Relaxed point defects in Ga2Al4O9 (C2/m)

Each is one defect in a periodic cell, named by the atoms that it adds and removes. Nearby atoms may have rearranged, and its site needn't be the most stable one. Unless it was free, the lattice is the bulk crystal's, which may come from another functional.

One O vacancy (Al40Ga20O89), relaxed in r2SCAN:
149
Lattice="-5.9637 7.3469 -0.0011 -5.9637 -7.3469 -0.0011 -16.1075 0 16.5541" pbc="T T T"
O -4.213 -4.404 0.573
O -4.224 -1.464 0.555
O -10.179 0 0.574
O -4.224 1.464 0.555
O -4.213 4.404 0.573
Al -7.297 -4.406 1.137
Al -7.299 -1.469 1.134
Al -1.328 0 1.142
Al -7.299 1.469 1.134
Al -7.297 4.406 1.137
O -6.366 -5.875 1.422
O -6.367 -2.937 1.42
O -6.366 0 1.413
O -6.367 2.937 1.42
O -6.366 5.875 1.422
Al -4.511 -2.936 1.695
Al -10.472 -1.471 1.699
Al -4.511 0 1.694
Al -10.472 1.471 1.699
Al -4.511 2.936 1.695
O -8.633 -4.411 2.338
O -8.63 -1.47 2.342
O -2.67 0 2.337
O -8.63 1.47 2.342
O -8.633 4.411 2.338
O -10.615 -2.939 3.045
O -4.652 -1.469 3.041
O -10.615 0 3.045
O -4.652 1.469 3.041
O -10.615 2.939 3.045
Al -8.814 -5.877 3.703
Al -8.813 -2.938 3.705
Al -8.811 0 3.704
Al -8.813 2.938 3.705
Al -8.814 5.877 3.703
O -6.999 -2.939 4.074
O -12.965 -1.469 4.071
O -6.996 0 4.075
O -12.965 1.469 4.071
O -6.999 2.939 4.074
Ga -11.922 -2.938 4.382
Ga -5.955 -1.47 4.386
Ga -11.923 0 4.38
Ga -5.955 1.47 4.386
Ga -11.922 2.938 4.382
O -9.171 -4.408 4.824
O -9.167 -1.468 4.824
O -15.138 0 4.821
O -9.167 1.468 4.824
O -9.171 4.408 4.824
O -11.494 -5.877 6.162
O -11.493 -2.94 6.155
O -11.495 0 6.152
O -11.493 2.94 6.155
O -11.494 5.877 6.162
Ga -14.712 -2.94 6.608
Ga -8.745 -1.469 6.607
Ga -14.711 0 6.605
Ga -8.745 1.469 6.607
Ga -14.712 2.94 6.608
O -13.671 -4.409 6.926
O -13.674 -1.47 6.92
O -7.707 0 6.939
O -13.674 1.47 6.92
O -13.671 4.409 6.926
Al -11.856 -4.405 7.278
Al -11.859 -1.47 7.27
Al -17.818 0 7.278
Al -11.859 1.47 7.27
Al -11.856 4.405 7.278
O -16.017 -2.938 7.945
O -10.054 -1.468 7.935
O -16.015 0 7.945
O -10.054 1.468 7.935
O -16.017 2.938 7.945
O -12.025 -2.94 8.609
O -17.985 -1.466 8.623
O -12.032 0 8.599
O -17.985 1.466 8.623
O -12.025 2.94 8.609
Al -16.186 -4.42 9.296
Al -16.176 -1.475 9.288
Al -10.237 0 9.279
Al -16.176 1.475 9.288
Al -16.186 4.42 9.296
O -14.366 -4.411 9.625
O -14.362 -1.471 9.625
O -20.349 0 9.648
O -14.362 1.471 9.625
O -14.366 4.411 9.625
Ga -13.328 -2.941 9.944
Ga -19.304 -1.466 9.938
Ga -13.325 0 9.94
Ga -19.304 1.466 9.938
Ga -13.328 2.941 9.944
O -16.551 -5.879 10.395
O -16.542 -2.944 10.406
O -16.527 0 10.41
O -16.542 2.944 10.406
O -16.551 5.879 10.395
O -18.892 -4.37 11.726
O -18.925 -1.415 11.738
O -12.936 0 11.727
O -18.925 1.415 11.738
O -18.892 4.37 11.726
Ga -16.095 -3.029 12.178
Ga -22 -1.217 12.179
Ga -16.011 0 12.162
Ga -22 1.217 12.179
Ga -16.095 3.029 12.178
O -21.056 -2.813 12.483
O -15.061 -1.525 12.482
O -15.061 1.525 12.482
O -21.056 2.813 12.483
Al -19.205 -5.858 12.838
Al -19.241 -2.918 12.85
Al -19.241 2.918 12.85
Al -19.205 5.858 12.838
Al -19.035 0 12.894
O -17.419 -2.923 13.502
O -23.393 -1.481 13.505
O -17.324 0 13.517
O -23.393 1.481 13.505
O -17.419 2.923 13.502
O -19.401 -4.377 14.209
O -19.387 -1.42 14.198
O -25.374 0 14.205
O -19.387 1.42 14.198
O -19.401 4.377 14.209
Al -23.514 -2.93 14.834
Al -23.539 0 14.831
Al -23.514 2.93 14.834
Al -17.515 -1.481 14.87
Al -17.515 1.481 14.87
O -21.642 -5.872 15.145
O -21.655 -2.939 15.129
O -21.653 0 15.056
O -21.655 2.939 15.129
O -21.642 5.872 15.145
Al -20.719 -4.401 15.421
Al -20.734 -1.466 15.402
Al -26.684 0 15.42
Al -20.734 1.466 15.402
Al -20.719 4.401 15.421
O -23.805 -4.407 15.98
O -23.806 -1.467 15.98
O -17.821 0 15.982
O -23.806 1.467 15.98
O -23.805 4.407 15.98
